Relaxed structures from a DFT study of Re on W's site in free-standing monolayer 2H-WSe2

They can include metastable forms and reference structures, such as a clean host or a free molecule. Learned potentials proposed many of the starting structures, and made any amorphous part.

A slab (ReSe72W35, charge -1), relaxed in HSE06:
108
Lattice="19.7233 0 0 -9.8616 17.0809 0 0 0 19" pbc="T T F"
Se -8.11 16.07 7.738
Se 3.27 1.868 7.843
Se 6.567 1.89 7.835
Se 9.846 1.898 7.839
Se 13.115 1.904 7.84
Se 16.364 1.94 7.823
Se 1.624 4.705 7.838
Se 4.916 4.728 7.845
Se 8.205 4.747 7.84
Se -1.655 4.755 7.81
Se 11.489 4.754 7.838
Se 14.77 4.771 7.84
Se -3.288 7.591 7.838
Se 0.003 7.576 7.845
Se 3.285 7.578 7.841
Se 6.569 7.595 7.838
Se 9.853 7.602 7.84
Se 13.141 7.605 7.839
Se -4.916 10.432 7.836
Se -1.63 10.429 7.838
Se 1.654 10.432 7.837
Se 4.941 10.447 7.841
Se 11.509 10.449 7.835
Se 8.225 10.46 7.844
Se -6.542 13.266 7.843
Se -3.262 13.271 7.833
Se 0.015 13.278 7.838
Se 3.302 13.291 7.845
Se 6.599 13.322 7.837
Se 9.88 13.315 7.843
Se -4.898 16.114 7.843
Se -1.631 16.122 7.836
Se 1.644 16.133 7.838
Se 4.916 16.136 7.81
Se -0.07 1.804 7.93
Se 8.264 16.24 7.93
W 16.322 0.083 9.5
W 1.624 2.817 9.5
W 4.922 2.821 9.5
W 8.203 2.845 9.499
W 11.479 2.857 9.499
W 14.749 2.872 9.5
W 17.95 2.905 9.5
W -3.281 5.699 9.5
W -0.012 5.668 9.5
W 3.268 5.674 9.499
W 6.562 5.694 9.499
W 9.849 5.701 9.499
W 13.127 5.712 9.499
W -4.928 8.543 9.499
W -1.643 8.535 9.499
W 1.648 8.535 9.499
W 4.931 8.541 9.499
W 8.212 8.551 9.499
W 11.499 8.555 9.499
W -6.559 11.372 9.499
W -3.271 11.38 9.499
W 0.013 11.38 9.499
W 3.294 11.386 9.499
W 6.582 11.414 9.499
W 9.88 11.408 9.499
W -4.894 14.213 9.499
W -1.629 14.224 9.499
W 1.649 14.236 9.499
W -8.163 14.265 9.5
W 4.947 14.257 9.499
W 8.234 14.267 9.5
Re -9.577 16.917 9.5
W -6.573 17.018 9.5
W -3.266 17.075 9.499
W -0.001 17.078 9.499
W 3.286 17.073 9.499
Se -0.07 1.804 11.07
Se 8.264 16.24 11.07
Se 3.271 1.868 11.156
Se 6.567 1.89 11.164
Se 9.846 1.898 11.16
Se 13.115 1.904 11.158
Se 16.364 1.94 11.177
Se 1.625 4.706 11.162
Se 4.916 4.729 11.154
Se 8.205 4.747 11.158
Se -1.655 4.756 11.189
Se 11.489 4.754 11.161
Se 14.77 4.771 11.159
Se -3.288 7.591 11.161
Se 0.003 7.577 11.153
Se 3.285 7.579 11.157
Se 6.57 7.595 11.16
Se 9.853 7.602 11.158
Se 13.141 7.605 11.16
Se -4.916 10.432 11.162
Se -1.63 10.429 11.16
Se 1.654 10.433 11.161
Se 4.941 10.447 11.157
Se 11.509 10.449 11.163
Se 8.225 10.459 11.153
Se -6.542 13.266 11.156
Se -3.262 13.271 11.166
Se 0.015 13.278 11.16
Se 3.302 13.291 11.153
Se 6.599 13.321 11.161
Se 9.88 13.315 11.156
Se -4.897 16.114 11.156
Se -1.631 16.122 11.162
Se 1.644 16.133 11.16
Se 4.916 16.136 11.189
Se -8.11 16.07 11.262

A slab (ReSe72W35, charge -1, net moment 2 μB), relaxed in HSE06:
108
Lattice="19.7233 0 0 -9.8616 17.0809 0 0 0 19" pbc="T T F"
Se 3.287 1.897 7.841
Se 6.573 1.895 7.841
Se 9.862 1.895 7.839
Se 13.148 1.89 7.843
Se 16.438 1.901 7.844
Se -0.001 1.95 7.819
Se 4.93 4.745 7.839
Se 8.218 4.743 7.84
Se 11.506 4.741 7.84
Se 14.792 4.744 7.839
Se -1.644 4.761 7.835
Se 1.646 4.758 7.839
Se -3.288 7.595 7.838
Se 0 7.6 7.838
Se 3.287 7.598 7.838
Se 6.573 7.591 7.839
Se 9.861 7.59 7.839
Se 13.149 7.589 7.839
Se -4.93 10.436 7.838
Se -1.643 10.439 7.838
Se 1.642 10.44 7.837
Se 4.93 10.441 7.839
Se 8.211 10.436 7.842
Se 11.506 10.433 7.84
Se -6.563 13.276 7.832
Se -3.284 13.282 7.839
Se -0.001 13.283 7.836
Se 3.287 13.284 7.845
Se 6.563 13.287 7.817
Se 9.864 13.273 7.837
Se -8.199 16.107 7.837
Se -4.927 16.128 7.838
Se -1.642 16.128 7.838
Se 1.643 16.129 7.84
Se 4.919 16.116 7.809
Se 8.296 16.18 7.936
W 16.354 0.001 9.5
Re 0.157 0.121 9.5
W 4.93 2.847 9.499
W 8.218 2.844 9.499
W 11.503 2.843 9.5
W 14.791 2.848 9.5
W -1.65 2.876 9.5
W 1.64 2.864 9.499
W -3.286 5.699 9.5
W -0.001 5.706 9.499
W 3.29 5.703 9.499
W 6.573 5.693 9.499
W 9.863 5.692 9.499
W 13.148 5.693 9.5
W -4.931 8.54 9.499
W -1.644 8.544 9.499
W 1.643 8.546 9.499
W 4.93 8.543 9.5
W 8.216 8.537 9.5
W 11.506 8.536 9.499
W -6.568 11.386 9.499
W -3.287 11.384 9.499
W 0 11.388 9.499
W 3.283 11.383 9.5
W 6.565 11.401 9.5
W 9.861 11.38 9.5
W -4.927 14.229 9.499
W -1.641 14.231 9.499
W 1.637 14.232 9.5
W 4.936 14.239 9.5
W 8.201 14.165 9.5
W 11.516 14.188 9.5
W -6.566 17.069 9.499
W -3.283 17.076 9.499
W -0.002 17.078 9.499
W 3.294 17.062 9.5
Se 8.297 16.18 11.064
Se 3.287 1.897 11.157
Se 6.573 1.895 11.158
Se 9.861 1.895 11.16
Se 13.148 1.891 11.157
Se 16.438 1.902 11.156
Se -0.001 1.95 11.18
Se 4.93 4.745 11.159
Se 8.218 4.743 11.159
Se 11.506 4.741 11.159
Se 14.792 4.744 11.16
Se -1.644 4.761 11.164
Se 1.646 4.758 11.16
Se -3.288 7.595 11.161
Se 0 7.6 11.161
Se 3.287 7.598 11.161
Se 6.573 7.591 11.16
Se 9.861 7.59 11.16
Se 13.149 7.589 11.16
Se -4.93 10.436 11.161
Se -1.643 10.439 11.16
Se 1.642 10.44 11.162
Se 4.93 10.441 11.16
Se 8.211 10.436 11.157
Se 11.506 10.433 11.159
Se -6.563 13.276 11.167
Se -3.284 13.282 11.16
Se -0.001 13.283 11.163
Se 3.286 13.284 11.154
Se 6.564 13.287 11.183
Se 9.864 13.272 11.162
Se -8.199 16.107 11.162
Se -4.926 16.128 11.161
Se -1.642 16.128 11.161
Se 1.643 16.129 11.159
Se 4.919 16.116 11.191

A slab (ReSe72W35, charge -1), relaxed in HSE06:
108
Lattice="19.7233 0 0 -9.8616 17.0809 0 0 0 19" pbc="T T F"
Se 3.293 1.901 7.841
Se 6.576 1.897 7.842
Se 9.864 1.895 7.84
Se 13.153 1.889 7.843
Se 0.011 1.953 7.815
Se 4.933 4.747 7.84
Se 8.221 4.744 7.841
Se 11.51 4.74 7.841
Se 14.796 4.74 7.84
Se -1.64 4.76 7.838
Se 1.65 4.761 7.841
Se -3.287 7.594 7.84
Se 0.001 7.601 7.838
Se 3.289 7.599 7.839
Se 6.575 7.593 7.84
Se 9.863 7.591 7.84
Se 13.151 7.589 7.84
Se -4.931 10.437 7.839
Se -1.645 10.44 7.839
Se 1.641 10.44 7.837
Se 4.929 10.441 7.84
Se 8.212 10.438 7.843
Se 11.505 10.435 7.841
Se -6.564 13.279 7.833
Se -3.285 13.283 7.84
Se -0.003 13.283 7.837
Se 3.283 13.282 7.845
Se 6.558 13.284 7.815
Se 9.863 13.278 7.84
Se -8.207 16.116 7.842
Se -4.929 16.131 7.84
Se -1.644 16.129 7.839
Se 1.64 16.128 7.841
Se 4.91 16.109 7.803
Se 16.451 1.894 7.85
Se 8.292 16.178 7.937
Re 0.146 0.134 9.5
W 8.222 2.845 9.5
W 11.507 2.841 9.5
W 14.797 2.844 9.5
W -1.622 2.871 9.5
W 1.646 2.866 9.5
W 4.933 2.85 9.501
W -3.284 5.698 9.5
W 0 5.708 9.5
W 3.294 5.705 9.501
W 6.576 5.695 9.501
W 9.866 5.693 9.5
W 13.152 5.691 9.5
W -4.931 8.54 9.5
W -1.644 8.544 9.5
W 1.644 8.546 9.5
W 4.931 8.543 9.5
W 8.218 8.538 9.5
W 11.507 8.537 9.5
W -6.569 11.389 9.5
W -3.288 11.385 9.5
W -0.001 11.388 9.5
W 3.281 11.382 9.5
W 6.564 11.401 9.5
W 9.861 11.383 9.5
W -4.929 14.231 9.5
W -1.642 14.232 9.5
W 1.634 14.231 9.5
W 4.931 14.237 9.5
W 8.191 14.165 9.5
W 11.516 14.199 9.5
W -6.569 17.076 9.5
W -3.284 17.077 9.501
W -0.003 17.078 9.5
W 3.294 17.06 9.5
W 6.48 17.062 9.5
Se 16.451 1.894 11.15
Se 8.291 16.178 11.064
Se 3.293 1.901 11.16
Se 6.576 1.897 11.159
Se 9.864 1.895 11.161
Se 13.153 1.888 11.157
Se 0.011 1.953 11.185
Se 4.933 4.748 11.161
Se 8.221 4.744 11.16
Se 11.51 4.74 11.16
Se 14.796 4.739 11.161
Se -1.64 4.76 11.162
Se 1.65 4.761 11.16
Se -3.287 7.594 11.161
Se 0.001 7.601 11.163
Se 3.289 7.599 11.162
Se 6.575 7.593 11.161
Se 9.863 7.591 11.161
Se 13.151 7.589 11.161
Se -4.931 10.437 11.161
Se -1.645 10.44 11.161
Se 1.641 10.44 11.163
Se 4.929 10.441 11.161
Se 8.212 10.438 11.158
Se 11.505 10.436 11.16
Se -6.565 13.279 11.167
Se -3.285 13.283 11.161
Se -0.003 13.283 11.164
Se 3.283 13.282 11.155
Se 6.558 13.284 11.185
Se 9.863 13.278 11.161
Se -8.207 16.116 11.158
Se -4.929 16.131 11.161
Se -1.644 16.129 11.162
Se 1.641 16.128 11.16
Se 4.91 16.109 11.197

A slab (ReSe72W35, charge -2, net moment 1 μB), relaxed in r2SCAN+rVV10:
108
Lattice="19.7951 0 0 -9.8975 17.143 0 0 0 19" pbc="T T F"
Se -8.164 16.14 7.71
Se 3.284 1.879 7.837
Se 6.589 1.897 7.835
Se 9.885 1.901 7.839
Se 13.17 1.906 7.842
Se 16.445 1.932 7.834
Se 1.629 4.726 7.838
Se 4.934 4.745 7.838
Se -1.656 4.775 7.797
Se 8.237 4.762 7.84
Se 11.534 4.767 7.832
Se 14.829 4.781 7.843
Se -3.302 7.617 7.841
Se 0.001 7.606 7.845
Se 3.294 7.605 7.843
Se 6.595 7.619 7.843
Se 9.891 7.625 7.841
Se 13.191 7.629 7.839
Se -4.938 10.471 7.828
Se -1.641 10.47 7.837
Se 1.656 10.471 7.831
Se 4.957 10.485 7.843
Se 8.253 10.495 7.838
Se 11.548 10.484 7.835
Se -3.284 13.322 7.834
Se 0.008 13.326 7.837
Se 3.309 13.336 7.844
Se 6.617 13.366 7.839
Se 9.91 13.356 7.838
Se -1.642 16.18 7.827
Se 1.648 16.191 7.84
Se 4.933 16.186 7.796
Se -0.062 1.82 7.92
Se -6.588 13.322 7.851
Se -4.936 16.183 7.851
Se 8.287 16.282 7.918
W 16.375 0.048 9.501
W 1.637 2.828 9.5
W 4.938 2.838 9.5
W 8.235 2.853 9.5
W 11.522 2.87 9.5
W 14.815 2.873 9.5
W 18.042 2.934 9.5
W -3.277 5.71 9.5
W -0.025 5.688 9.5
W 3.285 5.688 9.5
W 6.581 5.705 9.5
W 9.893 5.714 9.5
W 13.171 5.726 9.501
W -4.949 8.582 9.5
W -1.651 8.568 9.5
W 1.649 8.574 9.5
W 4.947 8.571 9.5
W 8.245 8.588 9.501
W 11.543 8.581 9.501
W -6.581 11.404 9.5
W -3.295 11.419 9.5
W 0.014 11.418 9.5
W 3.295 11.425 9.5
W 6.612 11.45 9.5
W 9.907 11.442 9.501
W -4.925 14.27 9.5
W -1.641 14.284 9.499
W 1.65 14.285 9.499
W 4.956 14.317 9.5
W 8.266 14.309 9.5
W -8.223 14.353 9.5
Re -9.625 16.981 9.5
W -6.646 17.085 9.5
W -3.273 17.136 9.499
W -0.011 17.134 9.499
W 3.312 17.122 9.5
Se -0.061 1.82 11.081
Se -6.587 13.322 11.149
Se -4.936 16.183 11.148
Se 8.287 16.282 11.082
Se 3.284 1.879 11.163
Se 6.589 1.896 11.164
Se 9.884 1.901 11.161
Se 13.169 1.906 11.158
Se 16.445 1.932 11.167
Se 1.629 4.726 11.162
Se 4.933 4.744 11.163
Se -1.655 4.775 11.204
Se 8.237 4.761 11.16
Se 11.534 4.767 11.169
Se 14.829 4.781 11.159
Se -3.302 7.617 11.16
Se 0.001 7.606 11.155
Se 3.294 7.605 11.157
Se 6.595 7.619 11.158
Se 9.891 7.625 11.161
Se 13.191 7.629 11.162
Se -4.937 10.472 11.172
Se -1.641 10.47 11.162
Se 1.655 10.471 11.168
Se 4.956 10.485 11.158
Se 8.253 10.495 11.163
Se 11.548 10.485 11.166
Se -3.284 13.323 11.165
Se 0.008 13.326 11.162
Se 3.308 13.336 11.156
Se 6.617 13.366 11.162
Se 9.91 13.356 11.163
Se -1.642 16.18 11.171
Se 1.648 16.191 11.16
Se 4.933 16.186 11.204
Se -8.164 16.14 11.29

A slab (ReSe72W35, charge -2, net moment 1 μB), relaxed in r2SCAN+rVV10:
108
Lattice="19.7951 0 0 -9.8975 17.143 0 0 0 19" pbc="T T F"
Se -8.161 16.143 7.711
Se 3.287 1.881 7.837
Se 6.593 1.898 7.835
Se 9.888 1.903 7.839
Se 13.173 1.908 7.842
Se 16.449 1.934 7.834
Se 1.632 4.728 7.838
Se 4.937 4.746 7.838
Se -1.652 4.777 7.796
Se 8.241 4.763 7.84
Se 11.538 4.769 7.831
Se 14.833 4.783 7.842
Se -3.299 7.619 7.84
Se 0.004 7.608 7.845
Se 3.297 7.607 7.843
Se 6.598 7.621 7.842
Se 9.894 7.627 7.84
Se 13.195 7.631 7.839
Se -4.934 10.474 7.828
Se -1.638 10.472 7.837
Se 1.659 10.473 7.831
Se 4.96 10.487 7.843
Se 8.257 10.497 7.838
Se 11.551 10.487 7.835
Se -3.281 13.324 7.835
Se 0.011 13.328 7.837
Se 3.312 13.338 7.844
Se 6.62 13.368 7.838
Se 9.914 13.358 7.837
Se -1.639 16.182 7.828
Se 1.652 16.193 7.84
Se 4.937 16.188 7.796
Se -0.058 1.823 7.918
Se -6.584 13.325 7.851
Se -4.932 16.185 7.851
Se 8.292 16.284 7.919
W 16.379 0.049 9.5
W 1.64 2.83 9.5
W 4.942 2.84 9.5
W 8.239 2.855 9.5
W 11.526 2.872 9.5
W 14.819 2.875 9.5
W 18.046 2.936 9.5
W -3.273 5.712 9.5
W -0.021 5.69 9.5
W 3.289 5.69 9.5
W 6.584 5.707 9.5
W 9.897 5.716 9.5
W 13.175 5.728 9.5
W -4.945 8.584 9.5
W -1.647 8.57 9.5
W 1.652 8.576 9.5
W 4.95 8.573 9.5
W 8.249 8.59 9.5
W 11.546 8.584 9.5
W -6.577 11.407 9.5
W -3.291 11.42 9.5
W 0.017 11.421 9.5
W 3.298 11.427 9.5
W 9.911 11.445 9.5
W 6.615 11.452 9.5
W -4.922 14.272 9.5
W -1.637 14.286 9.5
W 1.653 14.287 9.5
W 4.96 14.319 9.5
W 8.269 14.31 9.5
W -8.22 14.355 9.5
Re -9.621 16.986 9.5
W -6.642 17.087 9.5
W -3.269 17.138 9.5
W -0.008 17.136 9.5
W 3.316 17.125 9.5
Se -0.058 1.823 11.082
Se -6.584 13.325 11.149
Se -4.932 16.185 11.149
Se 8.291 16.284 11.082
Se 3.287 1.881 11.163
Se 6.593 1.898 11.165
Se 9.888 1.903 11.161
Se 13.173 1.908 11.158
Se 16.449 1.934 11.166
Se 1.632 4.728 11.162
Se 4.937 4.746 11.162
Se -1.652 4.777 11.204
Se 8.241 4.763 11.16
Se 11.538 4.769 11.168
Se 14.833 4.783 11.158
Se -3.299 7.619 11.16
Se 0.004 7.608 11.155
Se 3.297 7.607 11.157
Se 6.598 7.621 11.158
Se 9.894 7.627 11.16
Se 13.195 7.631 11.161
Se -4.934 10.474 11.172
Se -1.638 10.472 11.162
Se 1.659 10.473 11.169
Se 4.96 10.487 11.157
Se 8.257 10.497 11.162
Se 11.551 10.487 11.165
Se -3.281 13.325 11.165
Se 0.011 13.328 11.163
Se 3.312 13.338 11.155
Se 6.62 13.368 11.162
Se 9.914 13.358 11.163
Se -1.639 16.182 11.172
Se 1.652 16.193 11.16
Se 4.936 16.188 11.204
Se -8.161 16.142 11.289

A slab (ReSe72W35, charge +1), relaxed in HSE06:
108
Lattice="19.7233 0 0 -9.8616 17.0809 0 0 0 19" pbc="T T F"
Se 3.287 1.899 7.836
Se 6.575 1.9 7.837
Se 9.862 1.901 7.837
Se 13.149 1.9 7.838
Se 16.436 1.899 7.837
Se -1.642 4.746 7.837
Se 1.642 4.746 7.836
Se 4.932 4.746 7.836
Se 8.219 4.747 7.837
Se 11.505 4.747 7.837
Se 14.792 4.746 7.837
Se -3.288 7.591 7.838
Se 0 7.593 7.837
Se 3.288 7.592 7.838
Se 6.576 7.593 7.837
Se 9.862 7.593 7.837
Se 13.148 7.593 7.837
Se -4.932 10.44 7.838
Se -1.644 10.439 7.838
Se 1.644 10.439 7.838
Se 4.933 10.44 7.838
Se 8.219 10.44 7.837
Se 11.505 10.44 7.837
Se -6.574 13.288 7.837
Se -3.287 13.286 7.838
Se 0 13.287 7.838
Se 3.287 13.287 7.838
Se 6.574 13.289 7.837
Se 9.862 13.288 7.837
Se -4.931 16.132 7.836
Se -1.644 16.135 7.838
Se 1.645 16.135 7.839
Se 4.931 16.132 7.837
Se 0 1.883 7.852
Se -8.232 16.142 7.852
Se 8.232 16.142 7.853
Re 0 0.002 9.5
W 3.284 -0.001 9.5
W 6.571 0.004 9.5
W 9.862 0.004 9.5
W 13.153 0.004 9.5
W 16.439 -0.001 9.5
W -1.639 2.845 9.5
W 1.639 2.846 9.499
W 4.93 2.848 9.499
W 8.218 2.849 9.5
W 11.505 2.849 9.5
W 14.794 2.848 9.5
W -3.287 5.691 9.5
W 0 5.694 9.5
W 3.288 5.691 9.499
W 6.574 5.695 9.499
W 9.862 5.696 9.5
W 13.149 5.695 9.5
W -4.933 8.541 9.5
W -1.644 8.54 9.5
W 1.644 8.54 9.5
W 4.933 8.541 9.5
W 8.219 8.543 9.5
W 11.505 8.543 9.5
W -6.578 11.391 9.5
W -3.289 11.389 9.5
W 0 11.389 9.5
W 3.289 11.389 9.5
W 6.578 11.391 9.5
W 9.862 11.391 9.5
W -8.218 14.241 9.5
W -4.932 14.237 9.5
W -1.644 14.237 9.5
W 1.644 14.237 9.5
W 4.932 14.237 9.5
W 8.218 14.24 9.5
Se 0 1.883 11.148
Se -8.232 16.142 11.147
Se 8.232 16.142 11.147
Se 3.287 1.899 11.162
Se 6.574 1.901 11.162
Se 9.862 1.901 11.163
Se 13.149 1.901 11.163
Se 16.437 1.899 11.163
Se -1.642 4.746 11.163
Se 1.642 4.746 11.162
Se 4.932 4.746 11.162
Se 8.218 4.747 11.162
Se 11.505 4.747 11.162
Se 14.792 4.746 11.163
Se -3.288 7.591 11.161
Se 0 7.593 11.162
Se 3.288 7.591 11.161
Se 6.575 7.593 11.162
Se 9.862 7.593 11.162
Se 13.148 7.593 11.163
Se -4.932 10.44 11.162
Se -1.644 10.439 11.162
Se 1.644 10.439 11.162
Se 4.933 10.44 11.162
Se 8.219 10.44 11.162
Se 11.505 10.44 11.163
Se -6.574 13.288 11.163
Se -3.287 13.287 11.162
Se 0 13.287 11.162
Se 3.287 13.286 11.162
Se 6.574 13.288 11.163
Se 9.862 13.288 11.163
Se -4.931 16.132 11.163
Se -1.644 16.135 11.161
Se 1.644 16.135 11.162
Se 4.931 16.132 11.164

A slab (ReSe72W35, net moment 1 μB), relaxed in HSE06:
108
Lattice="19.7233 0 0 -9.8616 17.0809 0 0 0 19" pbc="T T F"
Se 3.28 1.885 7.841
Se 6.572 1.894 7.837
Se 9.855 1.899 7.839
Se 13.132 1.901 7.84
Se 16.4 1.919 7.829
Se 1.634 4.726 7.837
Se 4.925 4.737 7.841
Se 8.212 4.746 7.839
Se 11.497 4.749 7.838
Se -1.648 4.752 7.823
Se 14.781 4.757 7.84
Se -3.288 7.591 7.839
Se 0.002 7.585 7.842
Se 3.287 7.584 7.84
Se 6.573 7.592 7.838
Se 9.858 7.596 7.839
Se 13.145 7.597 7.839
Se -4.923 10.434 7.838
Se -1.636 10.433 7.839
Se 1.649 10.435 7.838
Se 4.937 10.442 7.841
Se 8.221 10.447 7.842
Se 11.507 10.442 7.837
Se -6.555 13.272 7.84
Se -3.273 13.277 7.836
Se 0.008 13.281 7.839
Se 3.294 13.287 7.842
Se 6.585 13.303 7.837
Se 9.869 13.297 7.841
Se -8.16 16.098 7.801
Se -4.91 16.122 7.839
Se -1.635 16.127 7.838
Se 1.645 16.133 7.839
Se 4.923 16.133 7.824
Se -0.033 1.845 7.89
Se 8.248 16.186 7.89
W 9.863 -0.001 9.5
W 16.374 0.045 9.5
W 1.636 2.834 9.5
W 4.927 2.835 9.5
W 8.211 2.846 9.5
W 11.493 2.852 9.5
W 14.771 2.859 9.5
W 18.009 2.879 9.5
W -3.284 5.695 9.5
W -0.006 5.681 9.5
W 3.278 5.682 9.5
W 6.569 5.694 9.5
W 9.856 5.697 9.5
W 13.138 5.702 9.5
W -4.93 8.54 9.501
W -1.643 8.537 9.5
W 1.646 8.538 9.5
W 4.932 8.539 9.5
W 8.215 8.544 9.5
W 11.502 8.547 9.5
W -6.567 11.378 9.5
W -3.279 11.383 9.5
W 0.007 11.383 9.5
W 3.291 11.386 9.5
W 6.58 11.401 9.5
W 9.87 11.396 9.5
W -8.189 14.241 9.5
W -4.912 14.223 9.5
W -1.635 14.229 9.5
W 1.647 14.236 9.5
W 4.939 14.245 9.5
W 8.225 14.247 9.5
Re -9.711 16.993 9.5
W -6.567 17.052 9.5
W -3.276 17.079 9.5
W 3.287 17.078 9.5
Se -0.032 1.845 11.11
Se 8.248 16.186 11.11
Se 3.28 1.885 11.159
Se 6.572 1.894 11.163
Se 9.854 1.899 11.162
Se 13.132 1.902 11.161
Se 16.4 1.919 11.172
Se 1.634 4.726 11.163
Se 4.925 4.737 11.159
Se 8.212 4.746 11.161
Se 11.497 4.749 11.163
Se -1.648 4.752 11.177
Se 14.781 4.757 11.161
Se -3.288 7.59 11.162
Se 0.002 7.585 11.158
Se 3.287 7.584 11.16
Se 6.573 7.592 11.162
Se 9.858 7.596 11.161
Se 13.145 7.597 11.162
Se -4.923 10.434 11.163
Se -1.636 10.433 11.162
Se 1.649 10.435 11.163
Se 4.937 10.442 11.16
Se 8.221 10.447 11.159
Se 11.507 10.442 11.164
Se -6.555 13.272 11.161
Se -3.273 13.277 11.164
Se 0.008 13.281 11.162
Se 3.294 13.287 11.159
Se 6.586 13.303 11.163
Se 9.869 13.297 11.159
Se -8.16 16.098 11.199
Se -4.91 16.122 11.161
Se -1.636 16.127 11.163
Se 1.644 16.133 11.162
Se 4.923 16.133 11.177

A slab (ReSe72W35, net moment 1 μB), relaxed in HSE06:
108
Lattice="19.7233 0 0 -9.8616 17.0809 0 0 0 19" pbc="T T F"
Se 3.279 1.886 7.841
Se 6.571 1.895 7.837
Se 9.853 1.9 7.838
Se 13.131 1.902 7.839
Se 16.399 1.919 7.828
Se 1.632 4.727 7.837
Se 4.924 4.738 7.841
Se 8.211 4.747 7.839
Se -1.649 4.753 7.823
Se 11.496 4.75 7.838
Se 14.78 4.758 7.839
Se -3.289 7.591 7.838
Se 0 7.586 7.842
Se 3.286 7.585 7.84
Se 6.571 7.593 7.838
Se 9.856 7.597 7.839
Se 13.143 7.598 7.838
Se -4.924 10.434 7.838
Se -1.638 10.434 7.838
Se 1.648 10.436 7.838
Se 4.935 10.443 7.84
Se 8.22 10.448 7.841
Se 11.506 10.443 7.837
Se -6.556 13.273 7.839
Se -3.275 13.278 7.836
Se 0.007 13.282 7.838
Se 3.293 13.288 7.842
Se 6.584 13.303 7.837
Se 9.868 13.298 7.841
Se -8.162 16.099 7.801
Se -4.911 16.123 7.839
Se -1.637 16.128 7.838
Se 1.643 16.134 7.838
Se 4.921 16.133 7.824
Se -0.034 1.845 7.891
Se 8.247 16.187 7.89
W 6.584 -0.001 9.5
W 9.861 0 9.5
W 16.372 0.046 9.5
W 1.635 2.835 9.5
W 4.926 2.836 9.5
W 8.21 2.847 9.5
W 11.491 2.853 9.5
W 14.77 2.86 9.5
W 18.008 2.88 9.5
W -3.286 5.696 9.5
W -0.007 5.682 9.5
W 3.276 5.683 9.5
W 6.568 5.695 9.5
W 9.854 5.698 9.5
W 13.137 5.703 9.5
W -4.931 8.541 9.5
W -1.645 8.538 9.5
W 1.645 8.539 9.5
W 4.931 8.54 9.5
W 8.214 8.545 9.5
W 11.501 8.547 9.5
W -6.568 11.379 9.5
W -3.28 11.384 9.5
W 0.006 11.384 9.5
W 3.29 11.387 9.5
W 6.578 11.402 9.5
W 9.869 11.397 9.5
W -8.191 14.242 9.5
W -4.914 14.224 9.5
W -1.637 14.23 9.5
W 1.646 14.236 9.5
W 4.938 14.246 9.5
W 8.224 14.248 9.5
Re -9.713 16.994 9.5
W -6.568 17.053 9.5
W 3.286 17.079 9.5
Se -0.034 1.845 11.11
Se 8.247 16.187 11.11
Se 3.279 1.886 11.159
Se 6.571 1.895 11.163
Se 9.853 1.9 11.162
Se 13.131 1.902 11.161
Se 16.399 1.919 11.172
Se 1.632 4.727 11.163
Se 4.924 4.738 11.159
Se 8.211 4.747 11.161
Se -1.649 4.753 11.177
Se 11.496 4.75 11.162
Se 14.78 4.758 11.161
Se -3.289 7.591 11.162
Se 0 7.586 11.158
Se 3.286 7.585 11.16
Se 6.571 7.593 11.162
Se 9.856 7.597 11.161
Se 13.143 7.598 11.162
Se -4.924 10.434 11.162
Se -1.638 10.434 11.162
Se 1.648 10.436 11.162
Se 4.935 10.443 11.16
Se 8.22 10.448 11.159
Se 11.506 10.443 11.163
Se -6.556 13.273 11.161
Se -3.275 13.278 11.164
Se 0.007 13.282 11.162
Se 3.293 13.288 11.158
Se 6.584 13.304 11.163
Se 9.868 13.298 11.159
Se -8.162 16.099 11.199
Se -4.911 16.123 11.161
Se -1.637 16.128 11.163
Se 1.643 16.134 11.162
Se 4.921 16.133 11.176
